Relaxed structures from a DFT study of W(CO)6 adsorbed on Ru(0001), with a quarter layer of O in hcp hollows (2×2)

They can include metastable forms and reference structures, such as a clean host or a free molecule. Learned potentials proposed many of the starting structures, and made any amorphous part.

A slab (C6O10Ru64W), relaxed in r2SCAN+rVV10 with the first 32 atoms held:
81
Lattice="10.788 0 0 -5.394 9.3427 0 0 0 28" pbc="T T F"
Ru 0 1.557 5
Ru 2.697 1.557 5
Ru 5.394 1.557 5
Ru 8.091 1.557 5
Ru -1.349 3.893 5
Ru 1.349 3.893 5
Ru 4.045 3.893 5
Ru 6.743 3.893 5
Ru -2.697 6.229 5
Ru 0 6.229 5
Ru 2.697 6.229 5
Ru 5.394 6.229 5
Ru -4.045 8.564 5
Ru -1.349 8.564 5
Ru 1.349 8.564 5
Ru 4.045 8.564 5
Ru 1.349 0.779 7.126
Ru 4.045 0.779 7.126
Ru 6.743 0.779 7.126
Ru 9.44 0.779 7.126
Ru 0 3.114 7.126
Ru 2.697 3.114 7.126
Ru 5.394 3.114 7.126
Ru 8.091 3.114 7.126
Ru -1.349 5.45 7.126
Ru 1.349 5.45 7.126
Ru 4.045 5.45 7.126
Ru 6.743 5.45 7.126
Ru -2.697 7.786 7.126
Ru 0 7.786 7.126
Ru 2.697 7.786 7.126
Ru 5.394 7.786 7.126
Ru 0.015 1.549 9.227
Ru 5.386 1.55 9.228
Ru -1.321 3.903 9.25
Ru 1.322 3.905 9.248
Ru 6.72 3.906 9.25
Ru -2.695 6.239 9.228
Ru 0.002 6.199 9.249
Ru 2.703 6.226 9.202
Ru 1.376 8.578 9.249
Ru 4.022 8.581 9.248
Ru 2.704 1.498 9.29
Ru 8.097 1.528 9.25
Ru 4.073 3.901 9.251
Ru 5.4 6.2 9.251
Ru -3.99 8.588 9.29
Ru -1.401 8.595 9.288
Ru 8.091 3.115 11.243
Ru 6.843 0.751 11.334
Ru 9.344 0.753 11.334
Ru -0.026 3.211 11.334
Ru 2.696 3.159 11.262
Ru 5.422 3.211 11.333
Ru -1.274 5.377 11.334
Ru 1.27 5.405 11.328
Ru 4.131 5.401 11.333
Ru 6.673 5.378 11.333
Ru 0.037 7.765 11.263
Ru 5.356 7.765 11.262
Ru 2.697 7.877 11.328
Ru 1.352 0.777 11.563
Ru 4.044 0.778 11.566
Ru -2.697 7.787 11.566
O 2.703 6.225 12.457
O -0.193 1.669 12.556
O 5.592 1.668 12.554
O -2.693 6.002 12.554
C 2.701 1.892 13.028
C -4.33 8.388 13.03
C -1.056 8.397 13.026
O 2.698 3.083 13.371
O -0.025 7.802 13.371
O 5.425 7.795 13.371
W 2.698 0 13.914
C 1.258 0.819 15.146
C 4.124 0.837 15.151
C -2.684 7.694 15.157
O 0.462 1.268 15.821
O 4.909 1.3 15.83
O -2.674 6.786 15.84

A slab (C6O10Ru64W), relaxed in r2SCAN+rVV10 with the first 32 atoms held:
81
Lattice="10.788 0 0 -5.394 9.3427 0 0 0 28" pbc="T T F"
Ru 0 1.557 5
Ru 2.697 1.557 5
Ru 5.394 1.557 5
Ru 8.091 1.557 5
Ru -1.349 3.893 5
Ru 1.349 3.893 5
Ru 4.045 3.893 5
Ru 6.743 3.893 5
Ru -2.697 6.229 5
Ru 0 6.229 5
Ru 2.697 6.229 5
Ru 5.394 6.229 5
Ru -4.045 8.564 5
Ru -1.349 8.564 5
Ru 1.349 8.564 5
Ru 4.045 8.564 5
Ru 1.349 0.779 7.126
Ru 4.045 0.779 7.126
Ru 6.743 0.779 7.126
Ru 9.44 0.779 7.126
Ru 0 3.114 7.126
Ru 2.697 3.114 7.126
Ru 5.394 3.114 7.126
Ru 8.091 3.114 7.126
Ru -1.349 5.45 7.126
Ru 1.349 5.45 7.126
Ru 4.045 5.45 7.126
Ru 6.743 5.45 7.126
Ru -2.697 7.786 7.126
Ru 0 7.786 7.126
Ru 2.697 7.786 7.126
Ru 5.394 7.786 7.126
Ru 5.409 1.549 9.227
Ru -0.008 1.55 9.228
Ru 1.326 3.906 9.25
Ru 4.073 3.903 9.25
Ru 6.716 3.905 9.248
Ru -2.691 6.226 9.202
Ru 2.699 6.239 9.228
Ru 5.396 6.198 9.249
Ru -4.018 8.578 9.249
Ru -1.372 8.581 9.248
Ru 2.702 1.528 9.25
Ru 8.098 1.498 9.29
Ru -1.321 3.902 9.251
Ru 0.006 6.2 9.251
Ru 1.404 8.588 9.29
Ru 3.993 8.595 9.288
Ru 2.697 3.115 11.243
Ru 1.449 0.751 11.335
Ru 3.95 0.753 11.334
Ru 0.028 3.211 11.333
Ru 5.369 3.211 11.334
Ru 8.09 3.158 11.262
Ru -1.263 5.401 11.333
Ru 1.279 5.378 11.333
Ru 4.12 5.377 11.334
Ru 6.664 5.405 11.328
Ru -0.039 7.765 11.262
Ru 5.431 7.764 11.262
Ru -2.697 7.877 11.328
Ru 6.746 0.776 11.563
Ru 9.438 0.778 11.566
Ru 2.697 7.788 11.566
O -2.691 6.225 12.457
O 0.198 1.668 12.554
O 5.201 1.669 12.556
O 2.701 6.002 12.554
C 8.1 1.892 13.029
C 1.061 8.393 13.029
C 4.336 8.394 13.025
O 8.097 3.083 13.371
O 0.028 7.801 13.371
O 5.368 7.798 13.371
W 8.093 -0.001 13.914
C 6.667 0.836 15.15
C 9.531 0.814 15.152
C 2.688 7.69 15.152
O -0.463 1.259 15.831
O 5.882 1.301 15.828
O 2.68 6.779 15.832

A slab (C6O10Ru64W), relaxed in r2SCAN+rVV10 with the first 32 atoms held:
81
Lattice="10.788 0 0 -5.394 9.3427 0 0 0 28" pbc="T T F"
Ru 0 1.557 5
Ru 2.697 1.557 5
Ru 5.394 1.557 5
Ru 8.091 1.557 5
Ru -1.349 3.893 5
Ru 1.349 3.893 5
Ru 4.045 3.893 5
Ru 6.743 3.893 5
Ru -2.697 6.229 5
Ru 0 6.229 5
Ru 2.697 6.229 5
Ru 5.394 6.229 5
Ru -4.045 8.564 5
Ru -1.349 8.564 5
Ru 1.349 8.564 5
Ru 4.045 8.564 5
Ru 1.349 0.779 7.126
Ru 4.045 0.779 7.126
Ru 6.743 0.779 7.126
Ru 9.44 0.779 7.126
Ru 0 3.114 7.126
Ru 2.697 3.114 7.126
Ru 5.394 3.114 7.126
Ru 8.091 3.114 7.126
Ru -1.349 5.45 7.126
Ru 1.349 5.45 7.126
Ru 4.045 5.45 7.126
Ru 6.743 5.45 7.126
Ru -2.697 7.786 7.126
Ru 0 7.786 7.126
Ru 2.697 7.786 7.126
Ru 5.394 7.786 7.126
Ru 8.1 1.53 9.25
Ru 0.018 1.556 9.207
Ru 5.396 1.556 9.206
Ru -2.682 6.22 9.23
Ru 2.707 6.215 9.207
Ru 1.377 8.571 9.25
Ru 4.032 8.572 9.247
Ru 2.701 1.536 9.267
Ru -1.305 3.909 9.274
Ru 1.309 3.916 9.263
Ru 4.065 3.9 9.267
Ru 6.717 3.905 9.257
Ru 0.008 6.183 9.274
Ru 5.399 6.197 9.262
Ru -4.015 8.577 9.262
Ru -1.372 8.581 9.257
Ru 3.978 0.728 11.345
Ru 6.847 0.719 11.326
Ru 9.371 0.71 11.32
Ru 8.065 3.098 11.262
Ru 5.404 3.198 11.345
Ru 6.657 5.423 11.342
Ru 0.001 7.817 11.262
Ru 5.401 7.782 11.251
Ru -2.717 7.873 11.342
Ru 2.722 7.88 11.32
Ru 1.436 0.712 11.351
Ru 0 3.139 11.436
Ru 2.695 3.116 11.435
Ru 1.328 5.438 11.435
Ru 4.148 5.408 11.35
Ru -1.307 5.426 11.559
O -0.002 1.392 12.504
O 5.455 1.522 12.455
O 2.84 6.313 12.504
O -2.848 6.316 12.557
C -1.536 3.72 13.085
C 0.054 6.479 13.086
C 3.131 2.879 13.256
O 8.209 3.146 13.385
O 0.029 7.669 13.385
W 0.23 4.54 13.774
O 3.48 2.688 14.338
C 0.484 2.821 14.89
C 1.838 5.192 14.893
C -1.01 5.249 15.17
O 0.608 1.895 15.542
O 2.697 5.556 15.547
O -1.766 5.681 15.909

A slab (C6O10Ru64W), relaxed in r2SCAN+rVV10 with the first 32 atoms held:
81
Lattice="10.788 0 0 -5.394 9.3427 0 0 0 28" pbc="T T F"
Ru 0 1.557 5
Ru 2.697 1.557 5
Ru 5.394 1.557 5
Ru 8.091 1.557 5
Ru -1.349 3.893 5
Ru 1.349 3.893 5
Ru 4.045 3.893 5
Ru 6.743 3.893 5
Ru -2.697 6.229 5
Ru 0 6.229 5
Ru 2.697 6.229 5
Ru 5.394 6.229 5
Ru -4.045 8.564 5
Ru -1.349 8.564 5
Ru 1.349 8.564 5
Ru 4.045 8.564 5
Ru 1.349 0.779 7.126
Ru 4.045 0.779 7.126
Ru 6.743 0.779 7.126
Ru 9.44 0.779 7.126
Ru 0 3.114 7.126
Ru 2.697 3.114 7.126
Ru 5.394 3.114 7.126
Ru 8.091 3.114 7.126
Ru -1.349 5.45 7.126
Ru 1.349 5.45 7.126
Ru 4.045 5.45 7.126
Ru 6.743 5.45 7.126
Ru -2.697 7.786 7.126
Ru 0 7.786 7.126
Ru 2.697 7.786 7.126
Ru 5.394 7.786 7.126
Ru 0.015 1.549 9.23
Ru 5.404 1.543 9.207
Ru 4.074 3.899 9.25
Ru 6.729 3.901 9.247
Ru -2.68 6.227 9.207
Ru 2.699 6.228 9.206
Ru 5.403 6.201 9.25
Ru 2.705 1.512 9.275
Ru 8.096 1.525 9.262
Ru -1.318 3.905 9.262
Ru 1.325 3.91 9.257
Ru 0.004 6.208 9.267
Ru -4.002 8.58 9.274
Ru -1.388 8.587 9.263
Ru 1.368 8.572 9.267
Ru 4.019 8.576 9.257
Ru 9.354 0.752 11.342
Ru 2.698 3.146 11.262
Ru 8.098 3.111 11.251
Ru -0.019 3.202 11.342
Ru 5.42 3.208 11.32
Ru 1.281 5.4 11.345
Ru 4.15 5.39 11.326
Ru 6.674 5.381 11.32
Ru 5.367 7.769 11.261
Ru 2.707 7.87 11.345
Ru 6.845 0.737 11.351
Ru 4.025 0.767 11.436
Ru -1.261 5.383 11.35
Ru -2.697 7.809 11.436
Ru -0.002 7.787 11.436
Ru 1.39 0.755 11.558
O 5.537 1.642 12.504
O -2.698 6.062 12.504
O 2.757 6.194 12.455
O -0.151 1.644 12.557
C 2.754 1.807 13.084
C -4.232 8.39 13.083
C 0.426 7.543 13.257
O 2.73 2.997 13.384
O 5.513 7.816 13.384
W -2.468 9.211 13.774
O 0.771 7.346 14.34
C 4.533 0.52 14.896
C -2.225 7.493 14.895
C 1.683 0.583 15.164
O -2.109 6.569 15.549
O 5.389 0.885 15.551
O 0.925 1.019 15.899

A slab (C6O10Ru64W), relaxed in rev-vdW-DF2 with the first 32 atoms held:
81
Lattice="10.8452 0 0 -5.4226 9.3922 0 0 0 28.1484" pbc="T T F"
Ru 0 1.565 5.027
Ru 2.711 1.565 5.027
Ru 5.423 1.565 5.027
Ru 8.134 1.565 5.027
Ru -1.356 3.914 5.027
Ru 1.356 3.914 5.027
Ru 4.066 3.914 5.027
Ru 6.779 3.914 5.027
Ru -2.711 6.262 5.027
Ru 0 6.262 5.027
Ru 2.711 6.262 5.027
Ru 5.423 6.262 5.027
Ru -4.066 8.609 5.027
Ru -1.356 8.609 5.027
Ru 1.356 8.609 5.027
Ru 4.066 8.609 5.027
Ru 1.356 0.783 7.164
Ru 4.066 0.783 7.164
Ru 6.779 0.783 7.164
Ru 9.49 0.783 7.164
Ru 0 3.131 7.164
Ru 2.711 3.131 7.164
Ru 5.423 3.131 7.164
Ru 8.134 3.131 7.164
Ru -1.356 5.479 7.164
Ru 1.356 5.479 7.164
Ru 4.066 5.479 7.164
Ru 6.779 5.479 7.164
Ru -2.711 7.827 7.164
Ru 0 7.827 7.164
Ru 2.711 7.827 7.164
Ru 5.423 7.827 7.164
Ru 2.718 1.507 9.339
Ru 8.139 1.538 9.297
Ru 0.015 1.557 9.277
Ru 5.415 1.558 9.278
Ru -1.329 3.923 9.297
Ru 1.331 3.925 9.296
Ru 4.093 3.922 9.299
Ru 6.756 3.926 9.297
Ru 0.002 6.233 9.297
Ru 5.428 6.235 9.299
Ru -2.709 6.272 9.278
Ru 2.717 6.259 9.251
Ru -4.013 8.633 9.338
Ru -1.407 8.64 9.337
Ru 1.382 8.623 9.297
Ru 4.044 8.625 9.296
Ru 8.134 3.131 11.304
Ru 2.71 3.176 11.324
Ru 0.039 7.804 11.325
Ru 5.383 7.805 11.324
Ru 6.877 0.756 11.394
Ru 9.396 0.759 11.393
Ru -0.026 3.224 11.393
Ru 5.45 3.225 11.392
Ru -1.284 5.407 11.393
Ru 1.279 5.435 11.386
Ru 4.151 5.431 11.392
Ru 6.711 5.409 11.392
Ru 2.711 7.915 11.386
Ru 1.358 0.781 11.621
Ru 4.067 0.784 11.624
Ru -2.712 7.826 11.624
O 2.718 6.258 12.524
O -0.194 1.678 12.624
O 5.623 1.676 12.621
O -2.707 6.032 12.621
C 2.721 1.898 13.086
C -4.352 8.439 13.086
C -1.066 8.44 13.083
O 2.718 3.095 13.44
O -0.03 7.841 13.441
O 5.455 7.844 13.44
W 2.713 -0.001 13.982
C 1.289 0.837 15.226
C 4.149 0.813 15.229
C -2.721 7.743 15.231
O 0.503 1.302 15.917
O 4.944 1.259 15.923
O -2.73 6.833 15.926

A slab (C6O10Ru64W), relaxed in vdW-DF2 with the first 32 atoms held:
81
Lattice="11.1785 0 0 -5.5893 9.6809 0 0 0 29.0136" pbc="T T F"
Ru 0 1.613 5.181
Ru 2.795 1.613 5.181
Ru 5.589 1.613 5.181
Ru 8.384 1.613 5.181
Ru -1.398 4.034 5.181
Ru 1.398 4.034 5.181
Ru 4.191 4.034 5.181
Ru 6.987 4.034 5.181
Ru -2.795 6.455 5.181
Ru 0 6.455 5.181
Ru 2.795 6.455 5.181
Ru 5.589 6.455 5.181
Ru -4.191 8.874 5.181
Ru -1.398 8.874 5.181
Ru 1.398 8.874 5.181
Ru 4.191 8.874 5.181
Ru 1.398 0.807 7.384
Ru 4.191 0.807 7.384
Ru 6.987 0.807 7.384
Ru 9.782 0.807 7.384
Ru 0 3.227 7.384
Ru 2.795 3.227 7.384
Ru 5.589 3.227 7.384
Ru 8.384 3.227 7.384
Ru -1.398 5.647 7.384
Ru 1.398 5.647 7.384
Ru 4.191 5.647 7.384
Ru 6.987 5.647 7.384
Ru -2.795 8.068 7.384
Ru 0 8.068 7.384
Ru 2.795 8.068 7.384
Ru 5.589 8.068 7.384
Ru 2.8 6.452 9.528
Ru 2.802 1.548 9.624
Ru 0.019 1.603 9.561
Ru 5.577 1.603 9.562
Ru 8.389 1.579 9.582
Ru -1.365 4.047 9.582
Ru 4.222 4.048 9.588
Ru 6.96 4.049 9.58
Ru 1.368 4.053 9.584
Ru 0.004 6.42 9.588
Ru 5.593 6.422 9.588
Ru -2.792 6.471 9.562
Ru -4.131 8.901 9.624
Ru -1.454 8.907 9.622
Ru 1.43 8.888 9.588
Ru 4.161 8.891 9.585
Ru 8.384 3.227 11.637
Ru 7.102 0.774 11.745
Ru 9.671 0.775 11.744
Ru -0.029 3.339 11.743
Ru 2.793 3.265 11.654
Ru 5.619 3.339 11.743
Ru -1.31 5.565 11.746
Ru 1.306 5.596 11.742
Ru 4.29 5.591 11.746
Ru 6.906 5.565 11.742
Ru 0.029 8.051 11.66
Ru 5.556 8.051 11.655
Ru 2.794 8.172 11.742
Ru 1.419 0.797 11.967
Ru 4.175 0.798 11.978
Ru -2.799 8.088 11.98
O 2.801 6.45 12.865
O -0.188 1.722 12.959
O 5.786 1.723 12.959
O -2.789 6.229 12.959
C 2.795 1.928 13.577
C -4.448 8.694 13.584
C -1.118 8.727 13.6
O 2.792 3.128 13.86
O -0.079 8.126 13.871
O 5.688 8.098 13.863
W 2.794 0.004 14.492
C 1.286 0.843 15.725
C 4.232 0.898 15.765
C -2.779 8.005 15.782
O 0.467 1.292 16.388
O 5 1.391 16.458
O -2.765 7.101 16.488

A slab (C6O10Ru64W), relaxed in rev-vdW-DF2 with the first 32 atoms held:
81
Lattice="10.8452 0 0 -5.4226 9.3922 0 0 0 28.1484" pbc="T T F"
Ru 0 1.565 5.027
Ru 2.711 1.565 5.027
Ru 5.423 1.565 5.027
Ru 8.134 1.565 5.027
Ru -1.356 3.914 5.027
Ru 1.356 3.914 5.027
Ru 4.066 3.914 5.027
Ru 6.779 3.914 5.027
Ru -2.711 6.262 5.027
Ru 0 6.262 5.027
Ru 2.711 6.262 5.027
Ru 5.423 6.262 5.027
Ru -4.066 8.609 5.027
Ru -1.356 8.609 5.027
Ru 1.356 8.609 5.027
Ru 4.066 8.609 5.027
Ru 1.356 0.783 7.164
Ru 4.066 0.783 7.164
Ru 6.779 0.783 7.164
Ru 9.49 0.783 7.164
Ru 0 3.131 7.164
Ru 2.711 3.131 7.164
Ru 5.423 3.131 7.164
Ru 8.134 3.131 7.164
Ru -1.356 5.479 7.164
Ru 1.356 5.479 7.164
Ru 4.066 5.479 7.164
Ru 6.779 5.479 7.164
Ru -2.711 7.827 7.164
Ru 0 7.827 7.164
Ru 2.711 7.827 7.164
Ru 5.423 7.827 7.164
Ru 2.719 1.521 9.322
Ru 8.139 1.534 9.309
Ru 0.016 1.556 9.281
Ru 5.433 1.552 9.257
Ru -1.327 3.925 9.309
Ru 1.333 3.93 9.305
Ru 4.094 3.92 9.298
Ru 6.765 3.921 9.295
Ru 0.004 6.243 9.315
Ru 5.431 6.235 9.298
Ru -2.695 6.26 9.257
Ru 2.714 6.26 9.255
Ru -4.025 8.626 9.322
Ru -1.393 8.632 9.311
Ru 1.373 8.616 9.314
Ru 4.042 8.621 9.306
Ru 8.14 3.126 11.312
Ru 2.712 3.164 11.323
Ru 5.394 7.809 11.324
Ru 6.878 0.74 11.409
Ru 9.406 0.758 11.402
Ru -0.02 3.214 11.402
Ru 5.448 3.222 11.38
Ru -1.271 5.411 11.409
Ru 1.29 5.43 11.403
Ru 4.17 5.42 11.385
Ru 6.712 5.411 11.38
Ru 2.718 7.908 11.404
Ru 4.051 0.775 11.496
Ru -2.713 7.846 11.491
Ru -0.006 7.826 11.498
Ru 1.396 0.757 11.62
O 2.772 6.227 12.522
O 5.572 1.65 12.572
O -0.152 1.653 12.627
O -2.711 6.093 12.572
C 2.785 1.802 13.126
C -4.245 8.442 13.128
C 0.399 7.523 13.329
O 2.754 2.997 13.45
O 5.552 7.867 13.453
W -2.462 9.247 13.836
O 0.727 7.284 14.417
C 4.571 0.487 14.969
C -2.297 7.539 14.993
C 1.726 0.611 15.222
O 5.433 0.841 15.639
O -2.241 6.62 15.677
O 0.978 1.075 15.963

A slab (C6O10Ru64W), relaxed in vdW-DF2 with the first 32 atoms held:
81
Lattice="11.1785 0 0 -5.5893 9.6809 0 0 0 29.0136" pbc="T T F"
Ru 0 1.613 5.181
Ru 2.795 1.613 5.181
Ru 5.589 1.613 5.181
Ru 8.384 1.613 5.181
Ru -1.398 4.034 5.181
Ru 1.398 4.034 5.181
Ru 4.191 4.034 5.181
Ru 6.987 4.034 5.181
Ru -2.795 6.455 5.181
Ru 0 6.455 5.181
Ru 2.795 6.455 5.181
Ru 5.589 6.455 5.181
Ru -4.191 8.874 5.181
Ru -1.398 8.874 5.181
Ru 1.398 8.874 5.181
Ru 4.191 8.874 5.181
Ru 1.398 0.807 7.384
Ru 4.191 0.807 7.384
Ru 6.987 0.807 7.384
Ru 9.782 0.807 7.384
Ru 0 3.227 7.384
Ru 2.795 3.227 7.384
Ru 5.589 3.227 7.384
Ru 8.384 3.227 7.384
Ru -1.398 5.647 7.384
Ru 1.398 5.647 7.384
Ru 4.191 5.647 7.384
Ru 6.987 5.647 7.384
Ru -2.795 8.068 7.384
Ru 0 8.068 7.384
Ru 2.795 8.068 7.384
Ru 5.589 8.068 7.384
Ru 0.01 1.607 9.545
Ru 5.593 1.603 9.537
Ru -2.784 6.455 9.537
Ru 2.796 6.453 9.529
Ru 2.809 1.573 9.648
Ru 8.385 1.581 9.593
Ru -1.369 4.048 9.592
Ru 4.218 4.042 9.605
Ru 1.375 4.051 9.598
Ru 6.956 4.051 9.589
Ru 0.002 6.423 9.591
Ru 5.595 6.427 9.605
Ru -4.15 8.882 9.648
Ru -1.432 8.894 9.616
Ru 1.425 8.887 9.591
Ru 4.166 8.885 9.598
Ru 8.384 3.227 11.647
Ru 9.674 0.769 11.74
Ru 2.789 3.248 11.685
Ru -0.02 3.338 11.74
Ru 1.317 5.584 11.748
Ru 6.897 5.585 11.749
Ru 5.568 8.061 11.685
Ru 2.808 8.168 11.748
Ru 1.48 0.758 11.831
Ru 4.124 0.75 11.838
Ru 7.092 0.765 11.757
Ru 5.598 3.334 11.75
Ru -1.309 5.576 11.755
Ru 4.303 5.583 11.753
Ru 0.026 8.051 11.818
Ru -2.78 8.153 11.837
O -0.085 1.663 12.883
O 5.66 1.665 12.891
O -2.804 6.365 12.889
O 2.842 6.426 12.867
C 0.39 7.824 13.7
O 2.453 3.235 14.314
O 5.396 8.369 14.314
C 2.469 2.066 14.359
C -4.759 8.933 14.357
W 2.718 0.037 14.645
O 0.667 7.651 14.812
C 4.667 0.575 15.273
C -2.385 7.754 15.27
O 5.672 0.865 15.747
O -2.148 6.734 15.742
C 2.102 0.387 16.554
O 1.717 0.604 17.622
